Relaxed structures from a DFT study of Zr(MeCp)2 adsorbed on Si-terminated ZrSi2(021) (axes c < a < b)

They can include metastable forms and reference structures, such as a clean host or a free molecule. Learned potentials proposed many of the starting structures, and made any amorphous part.

A slab (C12H14Si60Zr31), relaxed in rev-vdW-DF2 with the first 50 atoms held:
117
Lattice="12.395 0 0 -1.3933 12.3164 0 0 0 27.5" pbc="T T F"
Si 7.082 2.377 6
Si 4.324 4.841 6
Si 1.566 7.304 6
Si 11.204 9.767 6
Si 8.446 12.23 6
Si 2.045 2.289 6.352
Si 11.682 4.753 6.352
Si 8.925 7.216 6.352
Si 6.167 9.679 6.352
Si 3.409 12.143 6.352
Zr 0.223 0.25 7.045
Zr 9.861 2.713 7.045
Zr 7.103 5.177 7.045
Zr 4.345 7.64 7.045
Zr 1.588 10.103 7.045
Zr 7.454 0.019 7.301
Zr 4.696 2.482 7.301
Zr 1.939 4.946 7.301
Zr -0.819 7.409 7.301
Zr 8.818 9.872 7.301
Si 2.875 0.443 7.993
Si 0.117 2.906 7.993
Si 9.754 5.369 7.993
Si 6.997 7.833 7.993
Si 4.239 10.296 7.993
Si 10.233 0.355 8.345
Si 7.476 2.818 8.345
Si 4.718 5.282 8.345
Si 1.96 7.745 8.345
Si -0.797 10.208 8.345
Si 5.992 1.158 9.291
Si 3.235 3.621 9.291
Si 0.477 6.085 9.291
Si 10.114 8.548 9.291
Si 7.357 11.011 9.291
Si 0.956 1.07 9.642
Si 10.593 3.533 9.642
Si 7.835 5.997 9.642
Si 5.078 8.46 9.642
Si 2.32 10.923 9.642
Zr 8.771 1.494 10.335
Zr 6.014 3.957 10.335
Zr 3.256 6.421 10.335
Zr 0.499 8.884 10.335
Zr 10.136 11.347 10.335
Zr 3.607 1.263 10.591
Zr 0.849 3.726 10.591
Zr 10.487 6.189 10.591
Zr 7.729 8.653 10.591
Zr 4.971 11.116 10.591
Si 11.435 1.704 11.281
Si 8.676 4.163 11.253
Si 5.914 6.625 11.264
Si 3.16 9.086 11.267
Si 0.406 11.551 11.257
Si 6.405 1.617 11.65
Si 10.526 9.01 11.647
Si 3.638 4.08 11.665
Si 0.89 6.541 11.665
Si 7.765 11.468 11.659
Si 11.829 4.896 12.642
Si 9.066 7.378 12.595
Si 6.304 9.834 12.593
Si 3.554 12.299 12.597
Si 2.165 2.451 12.651
Si 9.449 2.317 12.999
Si 6.743 4.742 12.977
Si 3.959 7.215 13.022
Si 1.205 9.685 12.995
Si 10.886 12.114 12.99
Zr 7.621 0.221 13.642
Zr 4.894 2.692 13.632
Zr -0.633 7.636 13.63
Zr 9.002 10.056 13.636
Zr 2.131 5.161 13.661
Zr 2.54 0.05 13.841
Zr 9.4 4.991 13.831
Zr -0.26 2.499 13.9
Zr 6.657 7.441 13.851
Zr 3.889 9.913 13.856
Si 10.319 0.423 14.311
Si 7.622 3.022 14.545
Si 4.924 5.418 14.453
Si 2.077 7.949 14.49
Si -0.615 10.383 14.547
Si 5.107 0.167 14.941
Si 9.231 7.555 14.939
Si 6.461 10.005 14.928
Si 2.43 2.606 15.026
Si -0.442 5.195 15.009
H 10.408 2.462 16.001
H 0.072 0.69 16.337
H 3.242 6.02 16.331
C 11.134 2.438 16.817
H 4.74 3.668 16.891
C 12.181 1.498 17.009
Zr 0.884 3.815 16.96
C 2.675 5.612 17.165
H 9.645 4.779 17.312
H 0.923 6.999 17.264
C 1.469 6.156 17.684
C 4.408 3.802 17.931
C 11.032 3.266 17.98
C 3.111 4.545 18.009
C 9.967 4.287 18.241
C 0.37 1.757 18.277
H 4.336 2.812 18.404
H 5.199 4.37 18.449
H 1.197 1.206 18.72
H 9.078 3.805 18.681
C 1.136 5.42 18.844
C 12.017 2.802 18.89
H 10.306 5.064 18.94
C 2.145 4.428 19.041
H 0.273 5.595 19.483
H -0.228 3.184 19.897
H 2.195 3.715 19.861

A slab (C12H14Si60Zr31), relaxed in rev-vdW-DF2 with the first 50 atoms held:
117
Lattice="12.395 0 0 -1.3933 12.3164 0 0 0 27.5" pbc="T T F"
Si 7.082 2.377 6
Si 4.324 4.841 6
Si 1.566 7.304 6
Si 11.204 9.767 6
Si 8.446 12.23 6
Si 2.045 2.289 6.352
Si 11.682 4.753 6.352
Si 8.925 7.216 6.352
Si 6.167 9.679 6.352
Si 3.409 12.143 6.352
Zr 0.223 0.25 7.045
Zr 9.861 2.713 7.045
Zr 7.103 5.177 7.045
Zr 4.345 7.64 7.045
Zr 1.588 10.103 7.045
Zr 7.454 0.019 7.301
Zr 4.696 2.482 7.301
Zr 1.939 4.946 7.301
Zr -0.819 7.409 7.301
Zr 8.818 9.872 7.301
Si 2.875 0.443 7.993
Si 0.117 2.906 7.993
Si 9.754 5.369 7.993
Si 6.997 7.833 7.993
Si 4.239 10.296 7.993
Si 10.233 0.355 8.345
Si 7.476 2.818 8.345
Si 4.718 5.282 8.345
Si 1.96 7.745 8.345
Si -0.797 10.208 8.345
Si 5.992 1.158 9.291
Si 3.235 3.621 9.291
Si 0.477 6.085 9.291
Si 10.114 8.548 9.291
Si 7.357 11.011 9.291
Si 0.956 1.07 9.642
Si 10.593 3.533 9.642
Si 7.835 5.997 9.642
Si 5.078 8.46 9.642
Si 2.32 10.923 9.642
Zr 8.771 1.494 10.335
Zr 6.014 3.957 10.335
Zr 3.256 6.421 10.335
Zr 0.499 8.884 10.335
Zr 10.136 11.347 10.335
Zr 3.607 1.263 10.591
Zr 0.849 3.726 10.591
Zr 10.487 6.189 10.591
Zr 7.729 8.653 10.591
Zr 4.971 11.116 10.591
Si 11.438 1.701 11.279
Si 8.678 4.161 11.253
Si 5.913 6.625 11.266
Si 3.161 9.084 11.266
Si 0.401 11.555 11.254
Si 6.407 1.619 11.649
Si 3.641 4.086 11.669
Si 0.892 6.539 11.67
Si 10.526 9.012 11.651
Si 7.766 11.47 11.659
Si 2.173 2.454 12.644
Si 11.829 4.893 12.642
Si 9.066 7.381 12.597
Si 6.306 9.835 12.593
Si 3.556 12.302 12.597
Si 9.454 2.312 12.993
Si 6.749 4.744 12.968
Si 3.96 7.207 13.043
Si 1.196 9.702 12.969
Si 10.868 12.118 13
Zr 7.621 0.222 13.64
Zr 4.901 2.694 13.634
Zr -0.633 7.632 13.636
Zr 9 10.065 13.643
Zr 2.129 5.161 13.679
Zr 2.536 0.051 13.831
Zr 9.4 4.989 13.834
Zr -0.248 2.488 13.895
Zr 6.658 7.442 13.853
Zr 3.888 9.916 13.853
Si 10.309 0.461 14.359
Si 7.63 3.02 14.542
Si 4.957 5.394 14.471
Si 2.047 7.992 14.469
Si -0.612 10.382 14.543
Si 5.106 0.169 14.941
Si 9.229 7.558 14.941
Si 6.461 10.009 14.928
Si 2.443 2.594 15.017
Si -0.469 5.167 15.015
H 3.043 6.13 16.021
H -0.05 0.769 16.172
H 10.337 2.595 16.424
Zr 0.939 3.828 16.941
C 2.595 5.693 16.914
C -0.159 1.518 16.958
C 11.178 2.454 17.101
H 0.835 7.031 17.259
H 2.329 0.345 17.473
H 4.073 4.101 17.45
C 1.461 6.208 17.601
C 3.176 4.663 17.702
C 0.693 1.601 18.102
C 11.376 3.147 18.325
C 1.86 0.71 18.398
H 10.729 3.923 18.727
C 1.329 5.506 18.823
C 2.392 4.544 18.873
H 2.63 1.225 18.991
C 0.124 2.582 18.957
H 0.139 12.144 18.972
H -0.566 6.276 19.503
H 2.588 3.86 19.697
H 0.497 2.841 19.944
C 0.355 5.838 19.912
H 0.083 4.963 20.518
H 0.799 6.58 20.595

A slab (C12H14Si60Zr31), relaxed in rev-vdW-DF2 with the first 50 atoms held:
117
Lattice="12.395 0 0 -1.3933 12.3164 0 0 0 27.5" pbc="T T F"
Si 7.082 2.377 6
Si 4.324 4.841 6
Si 1.566 7.304 6
Si 11.204 9.767 6
Si 8.446 12.23 6
Si 2.045 2.289 6.352
Si 11.682 4.753 6.352
Si 8.925 7.216 6.352
Si 6.167 9.679 6.352
Si 3.409 12.143 6.352
Zr 0.223 0.25 7.045
Zr 9.861 2.713 7.045
Zr 7.103 5.177 7.045
Zr 4.345 7.64 7.045
Zr 1.588 10.103 7.045
Zr 7.454 0.019 7.301
Zr 4.696 2.482 7.301
Zr 1.939 4.946 7.301
Zr -0.819 7.409 7.301
Zr 8.818 9.872 7.301
Si 2.875 0.443 7.993
Si 0.117 2.906 7.993
Si 9.754 5.369 7.993
Si 6.997 7.833 7.993
Si 4.239 10.296 7.993
Si 10.233 0.355 8.345
Si 7.476 2.818 8.345
Si 4.718 5.282 8.345
Si 1.96 7.745 8.345
Si -0.797 10.208 8.345
Si 5.992 1.158 9.291
Si 3.235 3.621 9.291
Si 0.477 6.085 9.291
Si 10.114 8.548 9.291
Si 7.357 11.011 9.291
Si 0.956 1.07 9.642
Si 10.593 3.533 9.642
Si 7.835 5.997 9.642
Si 5.078 8.46 9.642
Si 2.32 10.923 9.642
Zr 8.771 1.494 10.335
Zr 6.014 3.957 10.335
Zr 3.256 6.421 10.335
Zr 0.499 8.884 10.335
Zr 10.136 11.347 10.335
Zr 3.607 1.263 10.591
Zr 0.849 3.726 10.591
Zr 10.487 6.189 10.591
Zr 7.729 8.653 10.591
Zr 4.971 11.116 10.591
Si 0.403 11.556 11.25
Si 11.429 1.697 11.265
Si 8.674 4.158 11.267
Si 5.923 6.625 11.255
Si 3.167 9.095 11.276
Si 3.646 4.08 11.647
Si 10.522 9.006 11.646
Si 6.401 1.611 11.663
Si 0.877 6.533 11.657
Si 7.758 11.47 11.662
Si 2.186 2.446 12.595
Si 11.812 4.899 12.589
Si 9.062 7.372 12.596
Si 3.556 12.279 12.649
Si 6.29 9.848 12.66
Si 9.478 2.286 13.023
Si 6.716 4.764 12.993
Si 4.017 7.183 12.992
Si 1.168 9.724 12.992
Si 10.867 12.131 12.977
Zr 4.881 2.707 13.628
Zr 2.12 5.121 13.636
Zr -0.667 7.608 13.636
Zr 9.02 10.084 13.627
Zr 7.644 0.237 13.655
Zr 2.521 0.061 13.836
Zr 6.657 7.448 13.842
Zr -0.222 2.511 13.852
Zr 9.4 4.987 13.855
Zr 3.874 9.882 13.932
Si 2.002 7.795 14.226
Si 10.441 0.481 14.454
Si 7.59 3.022 14.476
Si 4.904 5.458 14.557
Si -0.647 10.412 14.555
Si 2.352 2.624 14.94
Si -0.425 5.074 14.925
Si 9.222 7.561 14.942
Si 5.051 0.258 15.023
Si 6.567 10.011 15.041
H 3.072 8.903 15.76
H 8.838 1.136 16.347
C 3.533 9.44 16.637
Zr 5.059 11.278 16.981
H 6.477 2.171 17.11
H 5.263 8.094 17.124
H 8.861 11.116 17.068
C 8.225 0.779 17.172
H 1.885 10.876 17.159
C 4.567 8.866 17.441
C 2.784 10.342 17.462
C 6.999 1.353 17.6
C 8.502 11.305 18.091
C 7.214 12.069 18.089
H 8.401 10.34 18.608
H 9.286 11.885 18.605
C 4.498 9.473 18.71
C 3.383 10.371 18.741
C 6.597 0.678 18.776
C 6.2 12.018 19.082
H 5.706 0.896 19.358
H 5.155 9.258 19.551
H 2.267 11.96 19.684
C 2.845 11.064 19.952
H 6.209 11.364 19.951
H 2.166 10.385 20.494
H 3.64 11.354 20.654

A slab (C12H14Si60Zr31), relaxed in rev-vdW-DF2 with the first 50 atoms held:
117
Lattice="12.395 0 0 -1.3933 12.3164 0 0 0 27.5" pbc="T T F"
Si 7.082 2.377 6
Si 4.324 4.841 6
Si 1.566 7.304 6
Si 11.204 9.767 6
Si 8.446 12.23 6
Si 2.045 2.289 6.352
Si 11.682 4.753 6.352
Si 8.925 7.216 6.352
Si 6.167 9.679 6.352
Si 3.409 12.143 6.352
Zr 0.223 0.25 7.045
Zr 9.861 2.713 7.045
Zr 7.103 5.177 7.045
Zr 4.345 7.64 7.045
Zr 1.588 10.103 7.045
Zr 7.454 0.019 7.301
Zr 4.696 2.482 7.301
Zr 1.939 4.946 7.301
Zr -0.819 7.409 7.301
Zr 8.818 9.872 7.301
Si 2.875 0.443 7.993
Si 0.117 2.906 7.993
Si 9.754 5.369 7.993
Si 6.997 7.833 7.993
Si 4.239 10.296 7.993
Si 10.233 0.355 8.345
Si 7.476 2.818 8.345
Si 4.718 5.282 8.345
Si 1.96 7.745 8.345
Si -0.797 10.208 8.345
Si 5.992 1.158 9.291
Si 3.235 3.621 9.291
Si 0.477 6.085 9.291
Si 10.114 8.548 9.291
Si 7.357 11.011 9.291
Si 0.956 1.07 9.642
Si 10.593 3.533 9.642
Si 7.835 5.997 9.642
Si 5.078 8.46 9.642
Si 2.32 10.923 9.642
Zr 8.771 1.494 10.335
Zr 6.014 3.957 10.335
Zr 3.256 6.421 10.335
Zr 0.499 8.884 10.335
Zr 10.136 11.347 10.335
Zr 3.607 1.263 10.591
Zr 0.849 3.726 10.591
Zr 10.487 6.189 10.591
Zr 7.729 8.653 10.591
Zr 4.971 11.116 10.591
Si 11.434 1.7 11.253
Si 8.671 4.162 11.263
Si 5.917 6.622 11.267
Si 3.163 9.088 11.257
Si 0.404 11.557 11.281
Si 0.888 6.547 11.647
Si 6.396 1.617 11.665
Si 3.648 4.079 11.665
Si 10.523 9.005 11.659
Si 7.77 11.471 11.651
Si 2.192 2.433 12.641
Si 11.824 4.915 12.595
Si 9.062 7.371 12.593
Si 6.312 9.836 12.597
Si 3.53 12.305 12.652
Si 9.502 2.279 12.976
Si 6.718 4.752 13.022
Si 3.962 7.224 12.994
Si 1.247 9.652 12.99
Si 10.815 12.168 13.001
Zr 7.652 0.229 13.633
Zr 2.124 5.173 13.629
Zr -0.635 7.593 13.637
Zr 8.986 10.074 13.643
Zr 4.889 2.698 13.66
Zr -0.237 2.527 13.831
Zr 3.903 9.904 13.841
Zr 2.498 0.036 13.9
Zr 9.416 4.978 13.851
Zr 6.647 7.45 13.856
Si -0.708 10.277 14.321
Si 10.38 0.558 14.545
Si 7.684 2.953 14.451
Si 4.834 5.488 14.488
Si 2.142 7.921 14.546
Si -0.406 5.092 14.939
Si 9.219 7.542 14.928
Si 6.472 10.02 14.941
Si 5.184 0.142 15.028
Si 2.315 2.731 15.009
H -0.612 12.31 16.014
H 6.009 3.559 16.316
H 1.449 10.549 16.378
C 0.111 12.299 16.834
H 7.491 1.189 16.892
Zr 3.647 1.363 16.965
C 1.158 11.363 17.041
C 5.441 3.158 17.153
H 3.692 4.55 17.242
H 0.004 2.321 17.293
C 4.236 3.709 17.668
C 7.17 1.35 17.932
C 1.397 0.825 17.986
C 5.875 2.098 18.006
C 0.33 1.847 18.23
C 1.738 11.639 18.307
H 7.1 0.372 18.43
H 7.968 1.928 18.428
H 11.838 1.371 18.681
C 3.903 2.984 18.835
H 2.564 11.095 18.761
C 2.38 0.375 18.904
H 0.668 2.638 18.915
C 4.911 1.992 19.039
H 3.042 3.167 19.474
H 2.528 0.771 19.906
H 4.959 1.286 19.866
